Relaxed surfaces of NaBeAlTe3 (C2/c)

Miller indices refer to the conventional cell with roughly a = 11.5 Å, b = 11.5 Å, c = 20.1 Å, beta = 98.2°. A slab's termination, or an adsorbate's site, needn't be the most stable one. Unless it was free, the lattice is the bulk crystal's, which may come from another functional.

A (001) slab (8 Al, 8 Be, 8 Na and 24 Te atoms), relaxed in r2SCAN+rVV10 with the first 28 atoms held:
48
Lattice="8.1535 0 0 -0.0004 8.1535 0 0 0 33.9849" pbc="T T F"
Be 2.026 1.037 11.897
Be 6.131 1.037 11.895
Be 2.026 5.085 11.899
Be 6.13 5.086 11.897
Te 0.001 0.916 13.299
Te 4.079 0.92 13.3
Te 0.001 5.204 13.301
Te 4.079 5.2 13.302
Al 0.001 3.059 14.774
Al 4.079 3.059 14.785
Na 2.035 7.139 15.081
Na 6.12 7.139 15.083
Te 2.038 3.059 16.382
Te 6.119 3.059 16.384
Te 0.004 7.137 17.603
Te 4.076 7.136 17.601
Na 0.006 3.057 18.904
Na 4.074 3.057 18.902
Al 2.041 7.136 19.211
Al 6.116 7.136 19.2
Te 2.041 1.126 20.685
Te 6.116 1.122 20.685
Te 2.041 4.991 20.684
Te 6.116 4.996 20.683
Be 0.016 1.005 22.088
Be 4.064 1.005 22.089
Be 0.016 5.11 22.086
Be 4.064 5.11 22.088
Te 0.001 1.024 7.347
Te 0.026 5.098 7.346
Al 0.003 3.061 8.925
Al 0.003 7.138 8.916
Na 4.075 1.028 9.002
Na 4.06 5.094 9
Te 2.102 3.06 10.501
Te 6.052 3.063 10.494
Te 2.1 7.139 10.501
Te 6.054 7.136 10.494
Te 4.141 3.06 23.491
Te 8.095 3.056 23.484
Te 4.143 7.132 23.491
Te 8.093 7.136 23.484
Na 6.12 1.014 24.983
Na 6.134 5.101 24.985
Al 2.038 3.058 25.069
Al 2.038 7.134 25.06
Te 2.04 1.018 26.638
Te 2.015 5.098 26.639

A (110) slab (16 Al, 16 Be, 16 Na and 48 Te atoms), relaxed in r2SCAN+rVV10 with the first 48 atoms held:
96
Lattice="8.1535 0 0 -2.0417 20.4835 0 0 0 30.5216" pbc="T T F"
Te 1.02 3.664 11.677
Te 5.095 3.664 11.673
Be 3.043 5.073 11.697
Be 7.148 5.072 11.696
Na 5.097 8.238 12.023
Te 1.017 9.533 12.155
Al 5.094 12.348 12.44
Te -0.916 13.815 12.587
Te 2.949 13.813 12.587
Al 1.017 18.084 13.013
Al 5.092 18.073 13.011
Te -1.025 19.673 13.171
Te 3.056 19.675 13.171
Na 3.054 1.697 13.42
Na 7.139 1.7 13.42
Te 3.158 6.265 13.879
Te 7.032 6.263 13.879
Al 1.017 7.741 14.027
Te 5.095 10.542 14.305
Na 1.015 11.837 14.433
Be -1.037 15.01 14.741
Be 3.068 15.008 14.741
Te 1.016 16.395 14.995
Te 5.092 16.394 14.999
Te 1.02 3.277 15.523
Te 5.095 3.276 15.527
Be 3.044 4.662 15.781
Be 7.148 4.661 15.781
Na 5.097 7.834 16.088
Te 1.017 9.128 16.217
Al 5.094 11.93 16.494
Te -0.92 13.408 16.642
Te 2.954 13.406 16.642
Na -1.027 17.971 17.101
Na 3.058 17.974 17.101
Te 1.013 20.479 17.35
Te 5.095 20.481 17.35
Al 1.02 1.598 17.51
Al 5.095 1.587 17.509
Te 3.162 5.858 17.935
Te 7.027 5.856 17.935
Al 1.017 7.323 18.081
Te 5.094 10.138 18.366
Na 1.014 11.433 18.498
Be -1.037 14.599 18.825
Be 3.068 14.598 18.825
Te 1.016 16.007 18.849
Te 5.092 16.007 18.844
Te 0.973 4.307 7.284
Te 5.051 4.267 7.279
Te 0.882 9.666 7.78
Be 3.014 5.242 8.146
Be 7.083 5.252 8.148
Na 3.801 9.511 8.212
Te -0.93 14.546 8.401
Te 2.852 14.105 8.61
Te 3.033 0.96 8.952
Te 7.121 0.963 8.952
Al 5.167 13.281 9.017
Al 5.076 2.539 9.291
Al 1 2.56 9.287
Na 0.644 12.078 9.718
Te 6.953 6.735 9.944
Te 3.099 6.762 9.924
Al 0.918 8.272 9.863
Na -1.038 19.193 9.967
Na 3.047 19.22 9.984
Te 5.581 11.013 10.219
Be 3.049 15.349 10.681
Be -1.028 15.404 10.67
Te 1.023 16.848 10.71
Te 5.073 16.856 10.707
Te 1.039 2.814 19.815
Te 5.088 2.822 19.811
Be 3.062 4.321 19.841
Be 7.14 4.267 19.851
Te 0.53 8.657 20.303
Na 3.065 0.451 20.537
Na 7.15 0.478 20.554
Te -0.841 12.936 20.577
Te 3.013 12.909 20.597
Al 5.193 11.399 20.658
Na 5.467 7.593 20.803
Al 1.036 17.131 21.231
Al 5.111 17.111 21.235
Al 0.944 6.39 21.504
Te -1.009 18.708 21.569
Te 3.079 18.711 21.569
Te 3.26 5.565 21.911
Te 7.042 5.125 22.12
Na 2.31 10.159 22.309
Be -0.972 14.419 22.374
Be 3.097 14.429 22.375
Te 5.23 10.005 22.742
Te 1.06 15.404 23.242
Te 5.138 15.364 23.237
